Relaxed surfaces of Hf3Zr9O4 (R32)

Miller indices refer to the conventional cell with roughly a = 5.6 Å, c = 31.1 Å. A slab's termination, or an adsorbate's site, needn't be the most stable one. Unless it was free, the lattice is the bulk crystal's, which may come from another functional.

A (11-26) slab (12 Hf, 16 O and 36 Zr atoms), relaxed in RPBE with the first 32 atoms held:
64
Lattice="9.836 0 0 3.2787 11.9081 0 0 0 23.97" pbc="T T F"
O 9.843 2.153 6.292
O 8.238 8.169 6.282
Hf 1.624 0.589 6.444
Hf 4.88 0.622 6.375
Hf 8.212 0.665 6.427
Zr 3.293 6.543 6.363
Zr 6.562 6.592 6.415
Zr 9.853 6.609 6.407
Zr 4.909 3.849 6.733
Zr 3.299 9.841 6.721
Zr 1.542 3.814 6.767
Zr 8.203 3.857 6.801
Zr 6.621 9.808 6.759
Zr 9.753 9.809 6.757
O 1.631 5.848 7.743
O 9.844 11.867 7.716
Zr 8.156 7.921 8.746
Zr 11.516 7.921 8.746
Hf 3.279 1.99 8.788
Hf 6.536 1.972 8.756
Hf 9.857 1.972 8.756
Zr 4.918 7.955 8.808
O 4.918 3.544 8.994
O 3.279 9.545 8.968
Zr 11.474 11.125 9.145
Zr 3.28 5.155 9.153
Zr 6.524 5.181 9.202
Zr 9.868 5.183 9.205
Zr 4.886 11.153 9.196
Zr 8.23 11.151 9.194
O 1.639 1.315 10.203
O 6.557 7.222 10.229
Hf 1.619 3.307 11.249
Hf 4.921 3.324 11.25
Zr 3.26 9.309 11.246
Hf 8.188 3.339 11.259
Zr 6.601 9.256 11.266
Zr 9.851 9.317 11.305
O 9.864 4.886 11.481
O 8.193 10.887 11.497
Zr 3.272 0.576 11.73
Zr 6.515 0.579 11.701
Zr 9.864 0.605 11.708
Zr 4.944 6.524 11.701
Zr 8.215 6.515 11.682
Zr 11.444 6.533 11.713
O 6.557 2.657 12.678
O 11.501 8.602 12.718
Hf 6.506 4.684 13.616
Hf 3.357 4.635 13.744
Hf 9.734 4.608 13.676
Zr 11.549 10.639 13.685
Zr 8.104 10.58 13.76
Zr 4.889 10.691 13.93
Zr 3.284 7.844 14.033
Zr 9.796 7.863 14.02
Zr 1.6 1.94 14.096
Zr 4.911 1.977 14.097
Zr 8.181 1.961 14.064
O 9.755 0.367 14.161
O 4.92 6.214 14.165
Zr 6.412 7.966 14.212
O 3.229 2.9 14.947
O 6.542 9.906 14.989

A (11-26) slab with H added as an adsorbate (1 H, 9 Hf, 12 O and 27 Zr atoms), relaxed in RPBE with the first 18 atoms held:
49
Lattice="9.836 0 0 3.2787 11.9081 0 0 0 21.4743" pbc="T T F"
O 6.557 9.918 6.503
O 1.693 3.977 6.554
O 9.776 0.356 7.307
Zr 1.517 2.01 7.326
O 4.949 6.233 7.294
Zr 6.441 7.971 7.276
Zr 4.893 1.932 7.457
Zr 8.194 1.934 7.46
Zr 3.322 7.871 7.465
Zr 9.775 7.899 7.455
Zr 4.905 10.701 7.521
Hf 9.917 4.632 7.727
Hf 3.288 4.701 7.663
Zr 8.123 10.602 7.715
Hf 6.448 4.676 7.813
Zr 11.564 10.635 7.811
O 11.475 8.576 8.746
O 6.557 2.669 8.771
Zr 3.255 0.571 9.732
Zr 11.451 6.514 9.726
Zr 6.514 0.598 9.778
Zr 9.855 0.561 9.777
Zr 4.946 6.495 9.783
Zr 8.194 6.517 9.793
O 9.826 4.899 9.967
O 8.205 10.887 9.991
Hf 1.565 3.292 10.229
Hf 4.895 3.343 10.205
Zr 3.261 9.272 10.232
Zr 6.566 9.277 10.214
Zr 9.843 9.279 10.212
Hf 8.14 3.357 10.257
O 6.54 7.21 11.24
O 1.62 1.291 11.27
Zr 3.273 5.223 12.202
Zr 6.429 5.161 12.215
Zr 9.85 5.225 12.215
Zr 11.534 11.132 12.233
Zr 4.832 11.167 12.221
Zr 8.147 11.196 12.234
Hf 6.492 1.934 12.541
Hf 3.262 2.022 12.537
Hf 9.747 1.972 12.593
Zr 8.175 7.905 12.589
Zr 11.487 7.948 12.618
Zr 4.926 7.953 12.584
O 4.892 3.501 12.702
O 3.319 9.496 12.7
H 9.848 6.963 13.522

A (11-26) slab with H added as an adsorbate (1 H, 9 Hf, 12 O and 27 Zr atoms), relaxed in RPBE with the first 18 atoms held:
49
Lattice="9.836 0 0 3.2787 11.9081 0 0 0 21.4743" pbc="T T F"
O 6.557 9.918 6.503
O 1.693 3.977 6.554
O 9.776 0.356 7.307
Zr 1.517 2.01 7.326
O 4.949 6.233 7.294
Zr 6.441 7.971 7.276
Zr 4.893 1.932 7.457
Zr 8.194 1.934 7.46
Zr 3.322 7.871 7.465
Zr 9.775 7.899 7.455
Zr 4.905 10.701 7.521
Hf 9.917 4.632 7.727
Hf 3.288 4.701 7.663
Zr 8.123 10.602 7.715
Hf 6.448 4.676 7.813
Zr 11.564 10.635 7.811
O 11.475 8.576 8.746
O 6.557 2.669 8.771
Zr 3.257 0.57 9.728
Zr 11.458 6.519 9.726
Zr 6.513 0.592 9.774
Zr 9.865 0.579 9.774
Zr 4.915 6.479 9.794
Zr 8.191 6.507 9.792
O 9.828 4.905 9.989
O 8.205 10.88 9.99
Hf 1.585 3.304 10.241
Hf 4.899 3.345 10.204
Hf 8.153 3.341 10.245
Zr 3.264 9.296 10.23
Zr 6.572 9.267 10.216
Zr 9.846 9.278 10.218
O 6.533 7.187 11.229
O 1.632 1.289 11.269
Zr 6.441 5.148 12.205
Zr 9.877 5.244 12.241
Zr 11.54 11.145 12.229
Zr 4.838 11.167 12.219
Zr 8.155 11.198 12.235
Zr 3.251 5.173 12.35
Hf 6.51 1.925 12.538
Hf 3.282 2.005 12.53
Hf 9.765 1.984 12.586
Zr 8.186 7.886 12.578
Zr 11.559 7.888 12.595
Zr 4.93 7.953 12.569
O 4.91 3.497 12.698
O 3.316 9.518 12.705
H 11.45 5.96 13.453

A (11-26) slab with H added as an adsorbate (1 H, 9 Hf, 12 O and 27 Zr atoms), relaxed in RPBE with the first 18 atoms held:
49
Lattice="9.836 0 0 3.2787 11.9081 0 0 0 21.4743" pbc="T T F"
O 6.557 9.918 6.503
O 1.693 3.977 6.554
O 9.776 0.356 7.307
Zr 1.517 2.01 7.326
O 4.949 6.233 7.294
Zr 6.441 7.971 7.276
Zr 4.893 1.932 7.457
Zr 8.194 1.934 7.46
Zr 3.322 7.871 7.465
Zr 9.775 7.899 7.455
Zr 4.905 10.701 7.521
Hf 9.917 4.632 7.727
Hf 3.288 4.701 7.663
Zr 8.123 10.602 7.715
Hf 6.448 4.676 7.813
Zr 11.564 10.635 7.811
O 11.475 8.576 8.746
O 6.557 2.669 8.771
Zr 3.247 0.563 9.73
Zr 11.451 6.512 9.72
Zr 6.51 0.604 9.789
Zr 9.851 0.565 9.776
Zr 4.94 6.487 9.791
Zr 8.202 6.514 9.803
O 9.83 4.902 9.967
O 8.209 10.891 9.992
Hf 1.572 3.301 10.23
Hf 4.887 3.34 10.2
Zr 3.268 9.271 10.223
Zr 6.586 9.258 10.223
Zr 9.851 9.29 10.216
Hf 8.144 3.353 10.252
O 6.551 7.194 11.233
O 1.62 1.297 11.271
Zr 3.28 5.189 12.219
Zr 6.451 5.167 12.218
Zr 9.828 5.212 12.234
Zr 11.531 11.117 12.248
Zr 4.847 11.162 12.214
Zr 8.116 11.198 12.232
Hf 3.272 1.997 12.543
Hf 6.516 1.958 12.547
Hf 9.765 1.976 12.57
Zr 8.203 7.891 12.616
Zr 11.503 7.934 12.552
Zr 4.94 7.964 12.573
O 4.91 3.481 12.693
O 3.333 9.511 12.706
H 8.13 1.035 13.482

A (11-26) slab with OH added as an adsorbate (1 H, 9 Hf, 13 O and 27 Zr atoms), relaxed in RPBE with the first 18 atoms held:
50
Lattice="9.836 0 0 3.2787 11.9081 0 0 0 21.4743" pbc="T T F"
O 6.557 9.918 6.503
O 1.693 3.977 6.554
O 9.776 0.356 7.307
Zr 1.517 2.01 7.326
O 4.949 6.233 7.294
Zr 6.441 7.971 7.276
Zr 4.893 1.932 7.457
Zr 8.194 1.934 7.46
Zr 3.322 7.871 7.465
Zr 9.775 7.899 7.455
Zr 4.905 10.701 7.521
Hf 9.917 4.632 7.727
Hf 3.288 4.701 7.663
Zr 8.123 10.602 7.715
Hf 6.448 4.676 7.813
Zr 11.564 10.635 7.811
O 11.475 8.576 8.746
O 6.557 2.669 8.771
Zr 3.255 0.575 9.726
Zr 11.453 6.515 9.739
Zr 6.514 0.598 9.776
Zr 9.857 0.569 9.773
Zr 4.946 6.498 9.779
Zr 8.198 6.521 9.808
O 9.825 4.896 9.965
O 8.206 10.889 9.99
Hf 1.569 3.296 10.223
Hf 4.9 3.337 10.204
Zr 3.26 9.278 10.231
Zr 6.567 9.281 10.209
Zr 9.846 9.275 10.238
Hf 8.141 3.354 10.251
O 6.535 7.215 11.231
O 1.622 1.299 11.269
Zr 3.29 5.22 12.176
Zr 6.429 5.165 12.202
Zr 9.84 5.199 12.202
Zr 4.843 11.177 12.217
Zr 8.136 11.213 12.231
Zr 11.543 11.154 12.235
Hf 6.495 1.948 12.539
Hf 3.257 2.032 12.537
Hf 9.754 1.99 12.59
Zr 8.132 7.929 12.615
Zr 4.924 7.96 12.587
Zr 11.505 7.996 12.64
O 4.891 3.514 12.695
O 3.324 9.514 12.7
O 9.827 7.05 13.759
H 9.817 6.818 14.703

A (11-26) slab with OH added as an adsorbate (1 H, 9 Hf, 13 O and 27 Zr atoms), relaxed in RPBE with the first 18 atoms held:
50
Lattice="9.836 0 0 3.2787 11.9081 0 0 0 21.4743" pbc="T T F"
O 6.557 9.918 6.503
O 1.693 3.977 6.554
O 9.776 0.356 7.307
Zr 1.517 2.01 7.326
O 4.949 6.233 7.294
Zr 6.441 7.971 7.276
Zr 4.893 1.932 7.457
Zr 8.194 1.934 7.46
Zr 3.322 7.871 7.465
Zr 9.775 7.899 7.455
Zr 4.905 10.701 7.521
Hf 9.917 4.632 7.727
Hf 3.288 4.701 7.663
Zr 8.123 10.602 7.715
Hf 6.448 4.676 7.813
Zr 11.564 10.635 7.811
O 11.475 8.576 8.746
O 6.557 2.669 8.771
Zr 3.256 0.571 9.725
Zr 11.448 6.51 9.716
Zr 6.507 0.603 9.8
Zr 9.848 0.564 9.789
Zr 4.939 6.494 9.787
Zr 8.199 6.508 9.799
O 9.828 4.902 9.962
O 8.21 10.891 9.984
Hf 1.578 3.308 10.226
Hf 4.895 3.349 10.201
Zr 3.267 9.255 10.222
Zr 6.585 9.261 10.213
Zr 9.848 9.289 10.208
Hf 8.152 3.337 10.28
O 6.551 7.202 11.225
O 1.636 1.302 11.255
Zr 3.269 5.196 12.205
Zr 6.436 5.184 12.214
Zr 9.849 5.23 12.223
Zr 11.547 11.087 12.193
Zr 4.869 11.167 12.196
Zr 8.094 11.197 12.223
Hf 3.272 2 12.552
Hf 6.487 1.991 12.585
Hf 9.836 1.991 12.604
Zr 8.205 7.899 12.611
Zr 11.504 7.945 12.558
Zr 4.95 7.978 12.571
O 4.901 3.503 12.692
O 3.343 9.524 12.697
O 8.148 1.197 13.754
H 8.122 0.967 14.7

A (0001) slab with Hf3 beyond the crystal's formula (6 Hf, 4 O and 9 Zr atoms), relaxed in r2SCAN:
19
Lattice="5.6314 0 0 -2.8157 4.8769 0 0 0 27.8371" pbc="T T F"
O 0 0 7.857
Hf 0.909 1.584 8.8
Hf -1.898 3.298 8.8
Hf 0.989 4.872 8.8
Zr -0.922 1.602 11.272
Zr 1.889 3.277 11.272
Zr -0.967 4.875 11.272
O 0 0 12.608
Zr 3.776 0.037 13.919
Zr 0.96 1.588 13.919
Zr 3.711 3.251 13.919
O 2.816 1.626 15.229
Zr 1.893 0.024 16.566
Zr 4.664 1.628 16.566
Zr 1.889 3.226 16.566
Hf 3.724 0.041 19.037
Hf 0.989 1.631 19.037
Hf 3.733 3.205 19.037
O 2.816 1.626 19.98

A (0001) slab with Hf3O2 beyond the crystal's formula (6 Hf, 6 O and 9 Zr atoms), relaxed in r2SCAN:
21
Lattice="5.6314 0 0 -2.8157 4.8769 0 0 0 27.8371" pbc="T T F"
O 0 0 7.798
Hf 0.856 1.593 8.773
Hf -1.864 3.339 8.773
Hf 1.009 4.822 8.773
O 0 3.251 10.029
Zr -0.892 1.617 11.292
Zr 1.862 3.296 11.292
Zr -0.97 4.841 11.292
O 0 0 12.604
Zr 3.776 0.038 13.919
Zr 0.96 1.588 13.919
Zr 3.711 3.251 13.919
O 2.816 1.626 15.233
Zr 1.924 0.009 16.545
Zr 4.662 1.661 16.545
Zr 1.862 3.206 16.545
O 0 3.251 17.808
Hf 3.671 0.033 19.065
Hf 1.009 1.681 19.065
Hf 3.767 3.163 19.065
O 2.816 1.626 20.04

A (0001) slab with Hf6O2 beyond the crystal's formula (12 Hf, 10 O and 18 Zr atoms), relaxed in r2SCAN:
40
Lattice="5.6314 0 0 0 9.7538 0 0 0 27.8371" pbc="T T F"
O 2.803 4.883 7.818
O 0.011 9.748 7.834
Hf 0.843 1.594 8.767
Hf 3.777 3.349 8.778
Hf 1.009 4.816 8.772
Hf 3.736 6.458 8.799
Hf 0.911 8.168 8.788
Hf 3.802 9.748 8.799
O 0.004 3.25 10.038
Zr 4.748 1.612 11.294
Zr 1.866 3.303 11.295
Zr 4.66 4.842 11.292
Zr 1.89 6.483 11.266
Zr 4.709 8.146 11.267
Zr 1.851 9.742 11.27
O 2.828 4.889 12.605
O 5.619 9.742 12.603
Zr 3.768 0.027 13.912
Zr 0.97 1.578 13.912
Zr 3.717 3.251 13.919
Zr 0.97 4.925 13.926
Zr 3.768 6.476 13.925
Zr 0.892 8.128 13.919
O 2.828 1.613 15.232
O 5.619 6.515 15.234
Zr 4.66 1.661 16.545
Zr 1.866 3.2 16.542
Zr 4.748 4.891 16.544
Zr 1.89 0.019 16.571
Zr 1.851 6.514 16.567
Zr 4.709 8.11 16.57
O 0.004 3.253 17.799
Hf 3.736 0.044 19.038
Hf 3.802 6.508 19.038
Hf 0.911 8.089 19.05
Hf 1.009 1.686 19.065
Hf 3.777 3.154 19.059
Hf 0.843 4.908 19.07
O 2.803 1.619 20.019
O 0.011 6.508 20.003

A (0001) slab with Zr9O4 beyond the crystal's formula (3 Hf, 8 O and 18 Zr atoms), relaxed in r2SCAN:
29
Lattice="5.6314 0 0 -2.8157 4.8769 0 0 0 33.2096" pbc="T T F"
O 0 0 7.855
Zr 1.812 0.045 8.863
Zr 4.686 1.547 8.863
Zr 1.949 3.285 8.863
O 2.816 1.626 10.162
Zr 0.956 1.661 11.407
Zr -1.855 3.218 11.407
Zr 0.899 4.875 11.407
O 0 3.251 12.728
Zr -0.899 1.627 14.036
Zr 1.857 3.285 14.036
Zr -0.957 4.843 14.036
O 0 0 15.361
Hf 0.904 1.626 16.605
Hf -1.86 3.281 16.605
Hf 0.956 4.847 16.605
O 0 3.251 17.848
Zr -0.899 1.625 19.174
Zr 1.858 3.286 19.174
Zr -0.959 4.843 19.174
O 0 0 20.481
Zr 3.776 0.033 21.803
Zr 0.956 1.59 21.803
Zr 3.715 3.254 21.803
O 2.816 1.626 23.048
Zr -0.945 1.705 24.346
Zr 1.812 3.206 24.346
Zr -0.867 4.843 24.346
O 0 3.251 25.355

A (0001) slab with Hf3Zr6O2 beyond the crystal's formula (6 Hf, 6 O and 15 Zr atoms), relaxed in r2SCAN:
27
Lattice="5.6314 0 0 -2.8157 4.8769 0 0 0 33.0797" pbc="T T F"
O 0 0 7.885
Zr 1.83 0.001 8.852
Zr 4.716 1.585 8.852
Zr 1.901 3.291 8.852
Hf 0.924 1.604 11.324
Hf -1.889 3.274 11.324
Hf 0.964 4.875 11.324
O 0 0 12.598
Zr 1.856 0.036 13.946
Zr 4.672 1.59 13.946
Zr 1.918 3.251 13.946
O 2.816 1.626 15.24
Zr 3.706 0 16.54
Zr 0.962 1.667 16.54
Zr -1.853 3.21 16.54
O 0 3.251 17.84
Zr -0.897 1.625 19.134
Zr 1.857 3.287 19.134
Zr -0.959 4.841 19.134
O 0 0 20.481
Hf 3.78 0.001 21.756
Hf 0.927 1.602 21.756
Hf 3.74 3.273 21.756
Zr -0.915 1.585 24.227
Zr 1.9 3.292 24.227
Zr -0.985 4.876 24.227
O 0 0 25.195

A (0001) slab with Zr3O2 beyond the crystal's formula (3 Hf, 6 O and 12 Zr atoms), relaxed in r2SCAN:
21
Lattice="5.6314 0 0 -2.8157 4.8769 0 0 0 27.9671" pbc="T T F"
O 0 0 7.837
Zr 3.821 0.046 8.847
Zr 0.945 1.545 8.847
Zr 3.681 3.286 8.847
O 2.816 1.626 10.155
Zr -0.955 1.656 11.402
Zr 1.859 3.221 11.402
Zr -0.904 4.876 11.402
O 0 3.251 12.734
Hf 3.728 0 13.984
Hf 0.952 1.649 13.984
Hf -1.864 3.228 13.984
O 2.816 1.626 15.233
Zr 1.912 0.001 16.565
Zr 4.675 1.655 16.565
Zr 1.86 3.221 16.565
O 0 3.251 17.813
Zr 0.866 1.591 19.12
Zr -1.871 3.332 19.12
Zr 1.005 4.831 19.12
O 0 0 20.13

A (0001) slab with Zr9O2 beyond the crystal's formula (3 Hf, 6 O and 18 Zr atoms), relaxed in r2SCAN:
27
Lattice="5.6314 0 0 -2.8157 4.8769 0 0 0 33.2096" pbc="T T F"
O 0 0 7.92
Zr 1.831 0 8.891
Zr -0.916 1.586 8.891
Zr 1.9 3.291 8.891
Zr 0.92 1.641 11.389
Zr -1.855 3.26 11.389
Zr 0.935 4.853 11.389
O 0 3.251 12.735
Zr -0.902 1.634 14.048
Zr 1.851 3.279 14.048
Zr -0.95 4.841 14.048
O 0 0 15.363
Hf 0.904 1.626 16.605
Hf -1.86 3.282 16.605
Hf 0.956 4.847 16.605
O 0 3.251 17.846
Zr -0.902 1.617 19.161
Zr 1.866 3.288 19.161
Zr -0.964 4.849 19.161
O 0 0 20.474
Zr 0.92 1.611 21.82
Zr -1.881 3.275 21.82
Zr 0.961 4.868 21.82
Zr -0.916 1.666 24.318
Zr 1.831 3.251 24.318
Zr -0.915 4.837 24.318
O 0 3.251 25.29

A (0001) slab with Hf3Zr3O2 beyond the crystal's formula (12 Hf, 14 O and 30 Zr atoms), relaxed in r2SCAN:
56
Lattice="5.6314 0 0 0 9.7538 0 0 0 33.0797" pbc="T T F"
O 5.623 0.012 7.869
O 2.825 4.867 7.853
Zr 4.629 4.928 8.82
Zr 1.87 6.421 8.831
Zr 4.785 8.159 8.815
Zr 4.72 1.596 8.85
Zr 1.878 3.297 8.865
Zr 1.836 9.75 8.864
O 5.629 6.503 10.15
Hf 0.918 1.614 11.323
Hf 3.744 3.273 11.32
Hf 0.968 4.915 11.345
Hf 3.764 6.452 11.338
Hf 0.894 8.14 11.342
Hf 3.782 9.746 11.319
O 0.013 0.014 12.598
O 2.806 4.864 12.598
Zr 4.674 4.904 13.938
Zr 1.859 6.476 13.937
Zr 4.726 8.126 13.928
Zr 1.855 0.042 13.953
Zr 4.676 1.583 13.957
Zr 1.926 3.255 13.963
O 2.819 1.625 15.243
O 5.629 6.503 15.231
Zr 3.709 0 16.54
Zr 0.964 1.667 16.545
Zr 3.778 3.211 16.545
Zr 0.889 4.877 16.54
Zr 3.778 6.543 16.534
Zr 0.964 8.086 16.535
O 5.629 3.251 17.849
O 2.819 8.128 17.836
Zr 1.859 3.278 19.142
Zr 4.674 4.85 19.141
Zr 1.926 6.499 19.116
Zr 4.676 8.171 19.123
Zr 1.855 9.712 19.126
Zr 4.726 1.628 19.152
O 2.806 4.89 20.482
O 0.013 9.74 20.482
Hf 0.894 1.613 21.738
Hf 3.764 3.301 21.742
Hf 0.968 4.838 21.735
Hf 3.782 0.007 21.761
Hf 3.744 6.48 21.759
Hf 0.918 8.14 21.756
O 5.629 3.251 22.93
Zr 1.836 0.004 24.216
Zr 1.87 3.333 24.249
Zr 1.878 6.457 24.215
Zr 4.72 8.158 24.23
Zr 4.785 1.595 24.265
Zr 4.629 4.826 24.26
O 2.825 4.886 25.226
O 5.623 9.742 25.211

A (0001) slab with Zr18O6 beyond the crystal's formula (6 Hf, 14 O and 36 Zr atoms), relaxed in r2SCAN:
56
Lattice="5.6314 0 0 0 9.7538 0 0 0 33.2096" pbc="T T F"
O 5.627 0.019 7.892
O 2.824 4.858 7.877
Zr 4.731 1.599 8.88
Zr 1.87 3.3 8.898
Zr 4.621 4.954 8.853
Zr 1.862 6.415 8.867
Zr 4.796 8.165 8.854
Zr 1.844 9.733 8.898
O 5.63 6.506 10.169
Zr 0.914 1.625 11.387
Zr 3.779 3.263 11.369
Zr 0.892 4.871 11.405
Zr 3.766 6.56 11.402
Zr 0.965 8.092 11.414
Zr 3.751 9.744 11.387
O 0.015 3.236 12.727
O 2.799 8.148 12.731
Zr 4.731 1.638 14.049
Zr 4.666 4.845 14.021
Zr 1.909 6.504 14.038
Zr 4.667 8.168 14.03
Zr 1.853 3.275 14.054
Zr 1.868 9.717 14.064
O 5.626 0 15.365
O 2.816 4.88 15.359
Hf 0.903 1.621 16.606
Hf 3.772 3.286 16.6
Hf 0.956 4.842 16.609
Hf 3.719 6.507 16.603
Hf 0.952 8.156 16.607
Hf 3.768 9.726 16.602
O 2.81 8.128 17.845
O 0 3.248 17.851
Zr 4.684 8.165 19.146
Zr 4.725 1.624 19.172
Zr 1.851 3.283 19.189
Zr 4.669 4.853 19.156
Zr 1.916 6.49 19.16
Zr 1.851 9.714 19.179
O 2.831 4.892 20.482
O 5.615 9.734 20.479
Zr 3.78 0.036 21.796
Zr 0.951 1.569 21.808
Zr 3.708 3.257 21.804
Zr 0.963 4.865 21.84
Zr 3.73 6.503 21.823
Zr 0.935 8.138 21.823
O 2.815 1.622 23.041
Zr 4.678 1.714 24.343
Zr 4.686 4.829 24.312
Zr 1.915 6.529 24.329
Zr 4.66 8.149 24.311
Zr 1.806 3.174 24.357
Zr 1.98 9.717 24.356
O 0.008 3.27 25.333
O 2.811 8.109 25.317

A (0001) slab with Hf3Zr6O4 beyond the crystal's formula (6 Hf, 8 O and 15 Zr atoms), relaxed in r2SCAN:
29
Lattice="5.6314 0 0 -2.8157 4.8769 0 0 0 33.0797" pbc="T T F"
O 0 0 7.841
Zr 1.817 0.041 8.832
Zr 4.688 1.553 8.832
Zr 1.942 3.283 8.832
O 2.816 1.626 10.15
Hf 3.785 0.028 11.341
Hf 0.948 1.585 11.341
Hf 3.714 3.263 11.341
O 0 0 12.6
Zr 1.856 0.033 13.945
Zr 4.675 1.591 13.945
Zr 1.916 3.253 13.945
O 2.816 1.626 15.234
Zr 3.706 0 16.54
Zr 0.963 1.667 16.54
Zr -1.853 3.21 16.54
O 0 3.251 17.845
Zr -0.9 1.624 19.134
Zr 1.859 3.286 19.134
Zr -0.959 4.844 19.134
O 0 0 20.48
Hf 0.899 1.613 21.738
Hf -1.868 3.292 21.738
Hf 0.969 4.848 21.738
O 0 3.251 22.93
Zr -0.873 1.593 24.248
Zr 1.872 3.324 24.248
Zr -0.999 4.836 24.248
O 0 0 25.239

A (0001) slab with Zr6O2 beyond the crystal's formula (6 Hf, 10 O and 24 Zr atoms), relaxed in r2SCAN:
40
Lattice="5.6314 0 0 0 9.7538 0 0 0 27.9671" pbc="T T F"
O 2.816 4.903 7.883
O 5.628 9.742 7.853
Zr 3.831 0.084 8.832
Zr 0.962 1.538 8.847
Zr 3.651 3.298 8.845
Zr 0.972 4.862 8.899
Zr 3.713 6.48 8.877
Zr 0.944 8.183 8.882
O 2.823 1.631 10.161
Zr 4.687 1.679 11.395
Zr 1.86 3.214 11.414
Zr 4.692 4.868 11.4
Zr 1.894 6.504 11.386
Zr 4.663 8.144 11.365
Zr 1.919 9.749 11.391
O 0.022 3.265 12.741
O 2.793 8.119 12.729
Hf 3.724 0.006 13.946
Hf 0.96 1.643 13.986
Hf 3.776 3.234 13.981
Hf 0.909 4.871 14.021
Hf 3.763 6.543 13.985
Hf 0.947 8.088 13.982
O 2.838 1.612 15.226
O 5.609 6.512 15.238
Zr 1.876 0.009 16.567
Zr 4.676 1.663 16.553
Zr 1.872 3.198 16.572
Zr 4.734 4.881 16.576
Zr 1.847 6.487 16.603
Zr 4.709 8.127 16.581
O 0.007 3.246 17.807
Zr 3.788 0.015 19.068
Zr 0.835 1.579 19.122
Zr 3.778 3.339 19.12
Zr 1.015 4.793 19.135
Zr 3.759 6.448 19.085
Zr 0.898 8.15 19.09
O 2.813 4.889 20.114
O 0 9.728 20.084

A (0001) slab with Zr3 beyond the crystal's formula (3 Hf, 4 O and 12 Zr atoms), relaxed in r2SCAN:
19
Lattice="5.6314 0 0 -2.8157 4.8769 0 0 0 27.9671" pbc="T T F"
O 0 0 7.9
Zr 3.803 0.004 8.879
Zr 0.917 1.581 8.879
Zr 3.727 3.292 8.879
Zr -0.918 1.639 11.384
Zr 1.855 3.263 11.384
Zr -0.937 4.852 11.384
O 0 3.251 12.738
Hf 3.714 0 13.984
Hf 0.959 1.66 13.984
Hf -1.857 3.217 13.984
O 2.816 1.626 15.23
Zr 1.878 0.025 16.583
Zr 4.671 1.614 16.583
Zr 1.898 3.238 16.583
Zr 0.911 1.585 19.088
Zr -1.899 3.296 19.088
Zr 0.988 4.873 19.088
O 0 0 20.067

A (0001) slab with Zr18O4 beyond the crystal's formula (6 Hf, 12 O and 36 Zr atoms), relaxed in r2SCAN:
54
Lattice="5.6314 0 0 0 9.7538 0 0 0 33.2096" pbc="T T F"
O 0.019 0.007 7.881
Zr 4.703 1.593 8.795
Zr 4.814 8.125 8.824
Zr 4.702 4.892 8.88
Zr 1.845 9.734 8.909
Zr 1.866 3.287 8.97
Zr 1.89 6.454 8.958
O 5.625 6.503 10.175
Zr 0.907 1.644 11.37
Zr 3.781 3.25 11.359
Zr 0.867 4.877 11.429
Zr 3.767 6.567 11.39
Zr 0.967 8.087 11.418
Zr 3.765 9.743 11.369
O 0.007 3.239 12.729
O 2.8 8.145 12.727
Zr 4.724 1.629 14.041
Zr 4.656 4.843 14.029
Zr 1.907 6.507 14.045
Zr 4.666 8.162 14.027
Zr 1.84 3.272 14.066
Zr 1.865 9.721 14.057
O 2.807 4.879 15.366
O 5.623 9.749 15.361
Hf 0.898 1.62 16.602
Hf 3.766 3.28 16.594
Hf 0.95 4.848 16.616
Hf 3.713 6.508 16.608
Hf 0.946 8.158 16.613
Hf 3.762 9.724 16.596
O 5.623 3.25 17.844
O 2.807 8.132 17.849
Zr 4.656 4.856 19.144
Zr 4.723 1.622 19.165
Zr 1.841 3.285 19.18
Zr 1.908 6.499 19.169
Zr 4.681 8.161 19.152
Zr 1.851 9.72 19.183
O 2.823 4.889 20.481
O 5.615 9.737 20.483
Zr 3.783 0.041 21.792
Zr 0.951 1.561 21.82
Zr 3.683 3.251 21.78
Zr 3.722 6.485 21.84
Zr 0.95 8.139 21.841
Zr 0.965 4.878 21.851
O 2.809 1.625 23.035
Zr 4.682 4.841 24.24
Zr 4.706 1.674 24.252
Zr 1.886 3.236 24.329
Zr 4.661 8.148 24.301
Zr 1.998 0.003 24.386
Zr 1.888 6.535 24.415
O 2.835 8.121 25.329
